Relaxed point defects in Sc2O3 (R-3c)

Each is one defect in a periodic cell, named by the atoms that it adds and removes. Nearby atoms may have rearranged, and its site needn't be the most stable one. Unless it was free, the lattice is the bulk crystal's, which may come from another functional.

F in place of one O atom (FO113Sc76, charge +1), relaxed in r2SCAN:
190
Lattice="0 0 -14.2216 7.999 10.7758 4.7405 13.3316 -1.5394 -4.7405" pbc="T T T"
O 14.41 -0.016 -17.761
Sc 10.665 0.006 -16.262
O 7.211 -0.16 -15.408
O 12.586 -0.187 -15.421
O 9.874 1.692 -15.402
O 15.208 1.697 -15.419
O 12.265 3.07 -15.406
O 15.198 4.459 -15.405
Sc 8.003 1.538 -14.54
Sc 13.342 1.541 -14.547
Sc 15.994 6.157 -14.544
Sc 10.671 3.077 -13.898
Sc 16.007 3.079 -13.899
Sc 18.652 7.681 -13.915
O 14.147 0.137 -13.065
O 3.458 0.167 -13.022
O 8.793 0.161 -13.03
O 6.402 1.541 -13.036
O 11.745 1.523 -13.047
O 3.464 2.94 -13.042
O 8.801 2.92 -13.034
O 14.135 2.911 -13.042
O 11.465 4.774 -13.036
O 16.802 4.776 -13.041
O 14.406 6.155 -13.037
O 16.795 7.536 -13.04
O 19.447 9.385 -13.042
Sc 5.346 -0.007 -12.175
Sc 10.651 0.016 -12.155
Sc 8.007 4.622 -12.17
Sc 13.336 4.614 -12.175
Sc 16.003 9.235 -12.175
Sc 21.26 9.241 -12.231
Sc 2.737 1.639 -11.607
Sc 7.996 1.548 -11.527
Sc 13.337 1.535 -11.535
Sc 5.345 6.16 -11.532
Sc 10.672 6.159 -11.526
Sc 16.001 6.155 -11.533
F 1.661 -0.001 -10.668
O 6.923 0.003 -10.666
O 12.262 0 -10.67
O 4.533 1.388 -10.672
O 9.866 1.384 -10.662
O 15.205 1.377 -10.673
O 7.205 3.245 -10.664
O 12.541 3.23 -10.671
O 4.264 4.62 -10.672
O 9.6 4.621 -10.663
O 14.931 4.614 -10.671
O 7.21 6.007 -10.66
O 12.542 5.996 -10.667
O 17.874 6.001 -10.67
O 9.873 7.858 -10.658
O 15.21 7.855 -10.666
O 12.264 9.24 -10.662
O 17.607 9.235 -10.666
Sc 13.331 -1.536 -9.799
Sc 5.343 3.09 -9.798
Sc 10.672 3.08 -9.801
Sc 16.004 3.076 -9.807
Sc 8.005 7.701 -9.795
Sc 13.339 7.694 -9.808
Sc 18.664 7.686 -9.812
Sc 5.343 0.008 -9.159
Sc 10.667 0.001 -9.153
Sc 8.01 4.621 -9.157
Sc 13.34 4.614 -9.163
Sc 10.676 9.233 -9.16
Sc 16.005 9.237 -9.161
Sc 21.259 9.232 -9.102
O 3.457 -0.167 -8.312
O 8.797 -0.156 -8.296
O 14.132 -0.161 -8.291
O 6.133 1.701 -8.298
O 11.467 1.697 -8.293
O 3.744 3.077 -8.298
O 9.078 3.081 -8.294
O 14.411 3.076 -8.296
O 6.137 4.461 -8.295
O 11.471 4.458 -8.294
O 16.801 4.458 -8.299
O 8.803 6.324 -8.291
O 14.134 6.315 -8.299
O 6.413 7.711 -8.284
O 11.745 7.697 -8.296
O 17.081 7.695 -8.304
O 8.816 9.098 -8.266
O 14.135 9.076 -8.296
O 19.446 9.088 -8.292
Sc 2.676 1.541 -7.431
Sc 8.003 1.542 -7.43
Sc 13.337 1.54 -7.431
Sc 5.339 6.159 -7.432
Sc 10.676 6.155 -7.435
Sc 16.005 6.156 -7.438
Sc 5.337 3.078 -6.786
Sc 10.672 3.076 -6.79
Sc 16.004 3.08 -6.791
Sc 8.01 7.694 -6.786
Sc 13.342 7.688 -6.797
Sc 18.663 7.696 -6.784
O 1.868 0.162 -5.927
O 7.207 0.16 -5.923
O 12.541 0.155 -5.915
O 4.263 1.534 -5.929
O 9.597 1.541 -5.923
O 14.931 1.539 -5.921
O 7.204 2.918 -5.924
O 12.54 2.917 -5.919
O 4.542 4.779 -5.927
O 9.868 4.775 -5.929
O 15.207 4.779 -5.929
O 6.933 6.163 -5.926
O 12.263 6.158 -5.92
O 17.597 6.16 -5.93
O 9.877 7.539 -5.915
O 15.208 7.542 -5.933
O 7.253 9.422 -5.912
O 12.531 9.389 -5.923
O 17.868 9.397 -5.922
Sc 5.339 -0.001 -5.06
Sc 10.663 0.004 -5.066
Sc 7.995 4.615 -5.064
Sc 13.343 4.618 -5.063
Sc 15.999 9.24 -5.061
Sc 10.737 9.136 -4.987
Sc 2.669 1.54 -4.417
Sc 8 1.539 -4.417
Sc 13.338 1.541 -4.416
Sc 10.66 6.113 -4.42
Sc 5.338 6.156 -4.419
Sc 16 6.167 -4.426
O 3.741 -0.001 -3.554
O 6.133 1.379 -3.554
O 3.467 3.236 -3.557
O 8.801 3.237 -3.556
O 14.134 3.239 -3.555
O 6.408 4.618 -3.554
O 11.742 4.604 -3.557
O 17.077 4.633 -3.557
O 8.798 5.996 -3.556
O 14.134 5.998 -3.552
O 11.46 7.835 -3.551
O 6.14 7.865 -3.565
O 16.795 7.86 -3.557
O 14.399 9.239 -3.555
O 19.74 9.237 -3.554
O 9.076 9.252 -3.573
O 9.081 0.003 -3.549
O 11.474 1.369 -3.545
Sc 5.335 3.079 -2.695
Sc 10.667 3.072 -2.687
Sc 15.997 3.123 -2.693
Sc 8.005 7.696 -2.695
Sc 13.347 7.694 -2.68
Sc 18.665 7.699 -2.696
Sc 5.34 -0.001 -2.048
Sc 8.003 4.618 -2.048
Sc 13.325 4.616 -2.048
Sc 10.662 9.244 -2.021
Sc 16 9.24 -2.049
O 1.87 -0.163 -1.182
O 4.538 1.697 -1.182
O 6.931 3.077 -1.185
O 4.542 4.46 -1.184
O 9.874 4.456 -1.184
O 7.206 6.322 -1.19
O 12.536 6.317 -1.186
O 17.866 6.315 -1.188
O 9.597 7.698 -1.189
O 14.927 7.699 -1.184
O 7.209 9.083 -1.194
O 12.534 9.078 -1.186
O 17.869 9.078 -1.186
Sc 2.666 1.531 -0.349
Sc 5.338 6.162 -0.323
Sc 10.668 6.155 -0.319
Sc 5.35 3.086 0.311
Sc 8.004 7.699 0.323
Sc 13.333 7.696 0.327
O 6.137 4.78 1.183
O 9.076 6.161 1.186
O 6.136 7.543 1.184
O 11.465 7.538 1.187
O 8.8 9.398 1.184
O 14.133 9.394 1.187
Sc 10.668 9.234 2.05
Sc 7.999 10.773 2.693
O 6.93 9.236 3.561

N in place of one O atom (NO47Sc32, charge +3), loosely relaxed in r2SCAN:
80
Lattice="-5.3327 -9.2364 0 -10.6653 0 0 -5.3327 -3.0788 -9.4811" pbc="T T T"
Sc -13.259 -4.78 -9.314
Sc -10.713 -9.178 -9.175
Sc -8.014 -4.581 -9.175
Sc -15.988 -9.267 -9.129
O -14.951 -10.785 -8.252
O -9.603 -10.699 -8.31
O -17.873 -9.428 -8.27
O -12.555 -9.395 -8.284
O -9.812 -7.514 -8.326
O -15.218 -7.436 -8.313
O -12.228 -6.207 -8.32
O -6.819 -6.029 -8.257
O -9.88 -4.758 -8.3
O -7.247 -2.885 -8.306
O -12.812 -3.169 -7.929
O -14.762 -4.434 -7.825
Sc -5.463 -2.916 -7.464
Sc -13.348 -7.685 -7.426
Sc -7.965 -7.602 -7.448
Sc -10.622 -3.112 -7.332
N -13.833 -3.677 -6.994
Sc -13.369 -10.726 -6.776
Sc -18.671 -10.59 -6.807
Sc -10.654 -6.195 -6.801
Sc -15.989 -6.146 -6.694
O -8.76 -6.294 -5.96
O -16.856 -10.944 -5.91
O -11.377 -10.942 -5.92
O -14.155 -9.08 -5.918
O -8.808 -8.999 -5.928
O -17.066 -7.677 -5.922
O -11.747 -7.704 -5.93
O -14.128 -6.371 -5.892
O -11.362 -4.506 -5.868
O -6.065 -4.365 -5.893
O -9.083 -3.045 -5.911
Sc -13.228 -4.737 -5.063
Sc -8.024 -4.615 -5.07
Sc -16.024 -9.242 -5.042
Sc -10.663 -9.2 -5.044
Sc -13.35 -7.737 -4.409
Sc -8.005 -7.676 -4.401
Sc -10.677 -3.082 -4.376
Sc -5.476 -3.074 -4.293
O -12.25 -9.264 -3.559
O -12.537 -6.031 -3.559
O -7.212 -5.959 -3.57
O -4.263 -4.598 -3.639
O -12.584 -3.24 -3.616
O -4.502 -1.402 -3.601
O -6.938 -9.213 -3.548
O -15.207 -7.866 -3.539
O -9.875 -7.857 -3.533
O -9.604 -4.629 -3.532
O -7.281 -3.209 -3.528
O -9.907 -1.369 -3.544
Sc -10.675 -6.17 -2.68
Sc -5.346 -6.157 -2.725
Sc -8.061 -1.487 -2.722
Sc -2.662 -1.524 -2.703
Sc -13.385 -4.61 -2.106
Sc -16.024 -9.213 -2.031
Sc -10.663 -9.231 -2.04
Sc -8.017 -4.622 -2.037
O -8.795 -9.392 -1.195
O -6.149 -7.505 -1.183
O -14.431 -6.14 -1.223
O -9.111 -6.138 -1.156
O -11.542 -4.829 -1.183
O -6.118 -4.743 -1.22
O -8.869 -2.919 -1.168
O -3.417 -2.915 -1.188
O -6.4 -1.553 -1.184
O -14.134 -9.406 -1.149
O -11.484 -7.593 -1.096
O -11.714 -1.525 -1.147
Sc -13.428 -7.636 -0.376
Sc -10.775 -3.195 -0.402
Sc -8.015 -7.682 -0.337
Sc -5.264 -3.087 -0.329

N in place of one O atom (NO47Sc32, charge +2, atomic moments summing to 0.7 μB), loosely relaxed in r2SCAN:
80
Lattice="-5.3327 -9.2364 0 -10.6653 0 0 -5.3327 -3.0788 -9.4811" pbc="T T T"
Sc -15.994 -9.22 -9.164
Sc -8.047 -4.629 -9.172
Sc -10.69 -9.226 -9.14
Sc -13.34 -4.61 -9.139
O -14.946 -10.796 -8.327
O -12.563 -9.408 -8.301
O -17.874 -9.323 -8.329
O -15.206 -7.523 -8.293
O -9.884 -7.52 -8.313
O -12.271 -6.157 -8.304
O -6.921 -6.109 -8.298
O -9.894 -4.777 -8.306
O -7.241 -2.929 -8.327
O -9.606 -10.772 -8.24
O -15.17 -4.731 -8.225
O -12.578 -2.897 -8.244
Sc -5.449 -3.046 -7.482
Sc -13.335 -7.697 -7.442
Sc -8.019 -7.625 -7.446
Sc -10.679 -3.086 -7.432
Sc -13.384 -10.77 -6.795
Sc -18.55 -10.613 -6.843
Sc -15.979 -6.165 -6.779
Sc -10.7 -6.143 -6.809
O -8.799 -8.997 -5.974
O -11.497 -10.99 -5.943
O -16.753 -10.906 -5.932
O -14.122 -9.072 -5.916
O -17.074 -7.684 -5.924
O -11.738 -7.712 -5.94
O -14.114 -6.321 -5.898
O -8.836 -6.315 -5.931
O -11.506 -4.45 -5.925
O -6.112 -4.458 -5.918
O -9.09 -3.1 -5.945
N -3.683 -2.532 -5.332
Sc -10.675 -9.235 -5.168
Sc -8.075 -4.658 -5.081
Sc -15.992 -9.21 -5.045
Sc -13.289 -4.698 -4.952
Sc -13.317 -7.757 -4.412
Sc -8.005 -7.717 -4.421
Sc -5.514 -3.293 -4.357
Sc -10.653 -3.063 -4.428
O -4.075 -1.777 -4.234
O -12.152 -9.342 -3.587
O -6.909 -9.23 -3.551
O -12.545 -6.033 -3.552
O -7.205 -5.995 -3.57
O -9.612 -4.649 -3.584
O -9.878 -7.969 -3.547
O -15.166 -7.875 -3.533
O -4.267 -4.668 -3.525
O -12.482 -3.297 -3.506
O -7.315 -3.26 -3.533
O -9.87 -1.378 -3.544
Sc -10.658 -6.153 -2.711
Sc -5.354 -6.201 -2.667
Sc -2.531 -1.564 -2.658
Sc -8.012 -1.548 -2.671
Sc -15.965 -9.228 -2.039
Sc -10.738 -9.129 -1.962
Sc -13.342 -4.638 -1.993
Sc -8.023 -4.627 -2.034
O -8.823 -9.428 -1.261
O -14.103 -9.391 -1.179
O -6.129 -7.555 -1.166
O -11.52 -7.508 -1.173
O -14.431 -6.161 -1.156
O -9.098 -6.192 -1.215
O -11.442 -4.771 -1.193
O -6.153 -4.787 -1.192
O -8.799 -2.914 -1.159
O -3.487 -2.905 -1.231
O -11.73 -1.532 -1.186
O -6.378 -1.544 -1.225
Sc -8.015 -7.714 -0.352
Sc -13.386 -7.686 -0.298
Sc -10.664 -3.075 -0.308
Sc -5.356 -3.09 -0.332

N in place of one O atom (NO113Sc76, charge -1), relaxed in r2SCAN:
190
Lattice="0 0 -14.2216 7.999 10.7758 4.7405 13.3316 -1.5394 -4.7405" pbc="T T T"
O 14.407 0.019 -17.801
Sc 10.658 -0.006 -16.279
O 7.194 -0.154 -15.406
O 12.481 -0.141 -15.391
O 9.86 1.704 -15.412
O 15.194 1.717 -15.405
O 12.258 3.076 -15.408
O 15.203 4.466 -15.408
Sc 7.998 1.543 -14.546
Sc 13.332 1.521 -14.544
Sc 16.001 6.157 -14.539
Sc 10.668 3.076 -13.904
Sc 15.991 3.076 -13.904
Sc 18.67 7.704 -13.891
O 3.493 0.17 -13.073
O 3.471 2.94 -13.063
O 8.798 0.16 -13.043
O 14.111 0.173 -13.008
O 6.41 1.544 -13.04
O 11.732 1.549 -13.027
O 8.798 2.923 -13.039
O 14.127 2.925 -13.033
O 11.461 4.775 -13.033
O 16.792 4.775 -13.033
O 14.402 6.156 -13.032
O 16.793 7.54 -13.032
O 19.44 9.405 -13.044
Sc 5.332 0.004 -12.171
Sc 10.672 -0.006 -12.181
Sc 7.998 4.617 -12.173
Sc 13.33 4.616 -12.17
Sc 15.992 9.238 -12.171
Sc 0.044 0.008 -12.144
Sc 2.648 1.504 -11.506
Sc 8.004 1.537 -11.534
Sc 13.33 1.539 -11.526
Sc 5.328 6.156 -11.53
Sc 10.663 6.158 -11.528
Sc 15.995 6.158 -11.528
N 1.571 0 -10.667
O 6.942 -0.001 -10.667
O 12.257 -0.001 -10.66
O 4.559 1.38 -10.665
O 9.869 1.382 -10.665
O 15.201 1.381 -10.664
O 7.203 3.235 -10.669
O 12.531 3.242 -10.661
O 4.262 4.617 -10.666
O 9.593 4.617 -10.666
O 14.924 4.619 -10.663
O 7.198 5.994 -10.671
O 12.532 6.002 -10.664
O 17.859 5.996 -10.664
O 9.868 7.855 -10.667
O 15.191 7.855 -10.667
O 12.258 9.236 -10.668
O 17.575 9.238 -10.667
Sc 5.332 3.074 -9.806
Sc 10.663 3.078 -9.801
Sc 15.996 3.078 -9.802
Sc 7.997 7.695 -9.805
Sc 13.325 7.701 -9.797
Sc 18.656 7.705 -9.796
Sc 5.331 -0.004 -9.162
Sc 10.663 0 -9.161
Sc 7.994 4.618 -9.162
Sc 13.328 4.621 -9.158
Sc 15.993 9.238 -9.161
Sc 10.657 9.249 -9.148
O 3.494 -0.171 -8.259
O 8.797 -0.159 -8.292
O 14.127 -0.156 -8.297
O 6.131 1.698 -8.295
O 11.46 1.698 -8.297
O 3.733 3.073 -8.3
O 9.067 3.078 -8.297
O 14.4 3.081 -8.297
O 6.128 4.459 -8.297
O 11.459 4.461 -8.295
O 16.791 4.462 -8.295
O 8.792 6.31 -8.3
O 14.124 6.316 -8.294
O 6.398 7.687 -8.307
O 11.73 7.701 -8.293
O 17.052 7.696 -8.29
O 8.779 9.062 -8.325
O 14.128 9.077 -8.296
O 19.441 9.068 -8.29
Sc 2.659 1.526 -7.443
Sc 7.996 1.539 -7.432
Sc 13.33 1.541 -7.431
Sc 5.333 6.158 -7.432
Sc 10.656 6.16 -7.427
Sc 15.992 6.159 -7.427
Sc 13.33 -1.537 -6.789
Sc 5.325 3.076 -6.794
Sc 10.662 3.079 -6.79
Sc 15.996 3.081 -6.79
Sc 7.997 7.715 -6.789
Sc 13.327 7.701 -6.786
Sc 18.661 7.701 -6.792
O 1.867 0.154 -5.921
O 7.194 0.159 -5.928
O 12.526 0.161 -5.933
O 4.259 1.541 -5.923
O 9.588 1.541 -5.929
O 14.922 1.545 -5.936
O 7.197 2.924 -5.929
O 12.531 2.926 -5.931
O 4.531 4.774 -5.926
O 9.865 4.77 -5.923
O 15.196 4.776 -5.923
O 6.923 6.159 -5.927
O 12.258 6.158 -5.925
O 17.587 6.158 -5.922
O 9.86 7.519 -5.927
O 15.197 7.537 -5.919
O 7.147 9.378 -5.943
O 12.556 9.396 -5.927
O 17.864 9.396 -5.922
Sc 5.326 -0.002 -5.062
Sc 10.661 -0.003 -5.059
Sc 7.997 4.623 -5.065
Sc 13.325 4.619 -5.059
Sc 15.997 9.235 -5.059
Sc 10.645 9.271 -5.085
Sc 8.042 10.769 -4.45
Sc 2.663 1.539 -4.423
Sc 7.994 1.543 -4.423
Sc 13.327 1.54 -4.425
Sc 5.328 6.162 -4.421
Sc 10.663 6.17 -4.416
Sc 15.995 6.156 -4.415
O 3.733 0 -3.555
O 9.052 0.003 -3.562
O 6.126 1.383 -3.559
O 11.455 1.387 -3.565
O 3.461 3.238 -3.556
O 8.792 3.239 -3.558
O 14.125 3.237 -3.557
O 6.401 4.621 -3.56
O 11.735 4.618 -3.553
O 17.068 4.617 -3.555
O 8.791 6 -3.555
O 14.128 5.996 -3.553
O 16.794 7.852 -3.552
O 14.406 9.232 -3.551
O 19.731 9.236 -3.554
O 11.467 7.835 -3.528
O 6.121 7.851 -3.548
O 9.074 9.219 -3.531
Sc 5.331 3.081 -2.695
Sc 10.662 3.078 -2.695
Sc 15.997 3.065 -2.693
Sc 7.993 7.699 -2.687
Sc 13.328 7.693 -2.686
Sc 18.662 7.696 -2.685
Sc 7.997 4.622 -2.053
Sc 10.666 9.226 -2.052
Sc 5.327 0.003 -2.049
Sc 13.333 4.613 -2.046
Sc 15.995 9.235 -2.047
O 1.867 -0.154 -1.188
O 4.536 1.706 -1.197
O 6.928 3.081 -1.192
O 4.538 4.468 -1.195
O 9.866 4.463 -1.187
O 7.199 6.313 -1.179
O 12.537 6.307 -1.173
O 17.865 6.315 -1.184
O 9.589 7.692 -1.173
O 14.928 7.697 -1.178
O 7.194 9.076 -1.176
O 12.535 9.07 -1.172
O 17.863 9.077 -1.186
Sc 2.668 1.55 -0.317
Sc 5.33 6.161 -0.32
Sc 10.664 6.156 -0.318
Sc 7.997 10.774 -0.32
Sc 5.332 3.08 0.316
Sc 7.997 7.696 0.324
Sc 13.33 7.695 0.326
O 6.13 4.778 1.183
O 9.068 6.157 1.189
O 6.128 7.539 1.188
O 11.462 7.537 1.189
O 8.794 9.393 1.189
O 14.123 9.395 1.188
Sc 10.663 9.237 2.056
O 6.925 9.237 3.552

N in place of one O atom (NO113Sc76, charge +1), loosely relaxed in r2SCAN:
190
Lattice="0 0 -14.2216 7.999 10.7758 4.7405 13.3316 -1.5394 -4.7405" pbc="T T T"
O 14.4 0.03 -17.755
Sc 13.302 -1.463 -16.864
Sc 10.616 -0.01 -16.273
O 15.197 1.793 -15.473
O 7.194 -0.159 -15.406
O 12.437 -0.182 -15.384
O 9.868 1.693 -15.391
O 12.275 3.053 -15.413
O 15.196 4.482 -15.406
Sc 13.34 1.503 -14.638
Sc 7.994 1.535 -14.535
Sc 16.007 6.161 -14.548
Sc 10.686 3.039 -13.899
Sc 16.004 3.073 -13.922
Sc 18.667 7.703 -13.893
O 3.467 2.961 -13.063
O 3.427 0.174 -12.977
O 8.793 0.154 -13.036
O 11.852 1.441 -13.049
O 6.408 1.547 -13.03
O 14.138 2.783 -13.02
O 8.823 2.908 -13.025
O 11.47 4.74 -13.031
O 16.787 4.766 -13.039
O 14.399 6.136 -13.045
O 16.794 7.528 -13.029
O 19.464 9.401 -13.026
Sc 5.332 0.007 -12.166
Sc 10.651 -0.017 -12.168
Sc 8.009 4.609 -12.164
Sc 13.341 4.616 -12.195
Sc 15.977 9.223 -12.176
Sc 8.004 1.536 -11.527
Sc 2.732 1.643 -11.532
Sc 15.977 6.144 -11.539
Sc 5.346 6.163 -11.525
Sc 10.668 6.159 -11.516
Sc 13.258 1.64 -11.425
O 6.943 -0.012 -10.673
O 12.294 -0.028 -10.715
O 15.176 1.343 -10.748
O 4.58 1.403 -10.664
O 9.896 1.384 -10.678
O 7.227 3.241 -10.658
O 12.49 3.266 -10.657
O 4.27 4.622 -10.672
O 14.908 4.581 -10.693
O 7.213 6.013 -10.654
O 12.552 5.99 -10.682
O 17.839 5.972 -10.668
O 15.183 7.844 -10.67
O 17.559 9.217 -10.67
O 12.252 9.253 -10.654
O 9.592 4.632 -10.648
O 9.869 7.859 -10.642
N 1.594 0.303 -10.302
Sc 5.359 3.095 -9.802
Sc 10.62 3.092 -9.765
Sc 15.993 3.054 -9.828
Sc 7.999 7.709 -9.785
Sc 13.317 7.703 -9.803
Sc 18.575 7.659 -9.807
Sc 5.374 0 -9.163
Sc 10.666 -0.005 -9.156
Sc 13.328 4.628 -9.153
Sc 15.976 9.238 -9.159
O 1.325 1.246 -9.104
Sc 8 4.641 -9.148
Sc 10.657 9.253 -9.137
O 8.809 -0.155 -8.298
O 14.123 -0.16 -8.31
O 6.147 1.705 -8.295
O 11.463 1.699 -8.305
O 3.753 3.074 -8.313
O 9.069 3.091 -8.284
O 14.392 3.056 -8.33
O 16.774 4.444 -8.316
O 6.136 4.467 -8.29
O 11.462 4.469 -8.284
O 8.798 6.339 -8.282
O 14.116 6.316 -8.297
O 6.41 7.706 -8.283
O 11.733 7.702 -8.294
O 17.039 7.677 -8.303
O 19.365 9.05 -8.281
O 14.115 9.083 -8.295
O 3.561 -0.225 -8.224
O 8.815 9.133 -8.215
Sc 2.768 1.49 -7.462
Sc 8.009 1.536 -7.425
Sc 13.326 1.535 -7.429
Sc 15.981 6.141 -7.434
Sc 5.327 6.161 -7.432
Sc 10.669 6.171 -7.418
Sc 5.353 3.084 -6.793
Sc 10.666 3.088 -6.774
Sc 15.991 3.075 -6.805
Sc 8.003 7.696 -6.778
Sc 13.327 7.708 -6.785
Sc 18.647 7.678 -6.778
O 1.829 0.174 -5.996
O 4.261 1.528 -5.952
O 7.2 0.156 -5.93
O 12.534 0.161 -5.926
O 9.596 1.542 -5.922
O 14.921 1.538 -5.932
O 7.207 2.918 -5.921
O 12.534 2.926 -5.93
O 4.533 4.764 -5.93
O 9.863 4.787 -5.921
O 15.193 4.768 -5.933
O 17.58 6.141 -5.933
O 6.92 6.155 -5.918
O 12.254 6.171 -5.918
O 15.201 7.537 -5.929
O 9.871 7.569 -5.906
O 7.167 9.374 -5.91
O 12.533 9.406 -5.918
O 17.876 9.394 -5.915
Sc 5.335 -0.015 -5.063
Sc 10.667 0.001 -5.061
Sc 7.996 4.617 -5.053
Sc 13.328 4.627 -5.064
Sc 16.007 9.228 -5.06
Sc 10.696 9.237 -4.989
Sc 2.649 1.526 -4.441
Sc 7.991 1.533 -4.419
Sc 13.326 1.553 -4.422
Sc 5.325 6.137 -4.415
Sc 10.657 6.156 -4.411
Sc 15.995 6.167 -4.424
Sc 7.86 10.563 -4.39
O 3.718 -0.004 -3.573
O 9.054 -0.013 -3.564
O 6.115 1.376 -3.563
O 11.459 1.377 -3.553
O 3.45 3.22 -3.583
O 14.123 3.255 -3.571
O 11.73 4.616 -3.552
O 17.083 4.648 -3.555
O 14.126 6.004 -3.554
O 6.123 7.849 -3.558
O 16.805 7.854 -3.556
O 14.422 9.229 -3.554
O 19.739 9.238 -3.555
O 8.793 3.223 -3.548
O 6.4 4.608 -3.549
O 8.797 5.971 -3.538
O 11.457 7.845 -3.53
O 9.063 9.17 -3.508
Sc 5.319 3.072 -2.697
Sc 10.664 3.072 -2.695
Sc 15.995 3.125 -2.717
Sc 7.981 7.643 -2.657
Sc 13.337 7.703 -2.682
Sc 18.67 7.694 -2.684
Sc 5.326 0.004 -2.05
Sc 13.33 4.624 -2.057
Sc 0.002 0.003 -2.043
Sc 8.002 4.589 -2.037
Sc 10.656 9.201 -2.011
Sc 16.003 9.233 -2.046
O 1.866 -0.153 -1.172
O 4.524 1.695 -1.181
O 6.919 3.063 -1.186
O 9.878 4.426 -1.164
O 4.53 4.462 -1.199
O 7.205 6.289 -1.165
O 12.53 6.306 -1.177
O 17.879 6.319 -1.176
O 9.588 7.666 -1.156
O 14.927 7.701 -1.179
O 7.19 9.059 -1.179
O 12.528 9.056 -1.158
O 17.873 9.076 -1.181
Sc 2.656 1.55 -0.317
Sc 10.666 6.129 -0.304
Sc 5.328 6.155 -0.315
Sc 7.99 10.752 -0.315
Sc 5.338 3.085 0.315
Sc 8.006 7.682 0.343
Sc 13.322 7.689 0.324
O 6.137 4.775 1.191
O 9.081 6.146 1.204
O 6.138 7.538 1.192
O 11.462 7.524 1.204
O 8.805 9.394 1.184
O 14.112 9.39 1.189
Sc 10.667 9.233 2.066
O 6.937 9.243 3.567
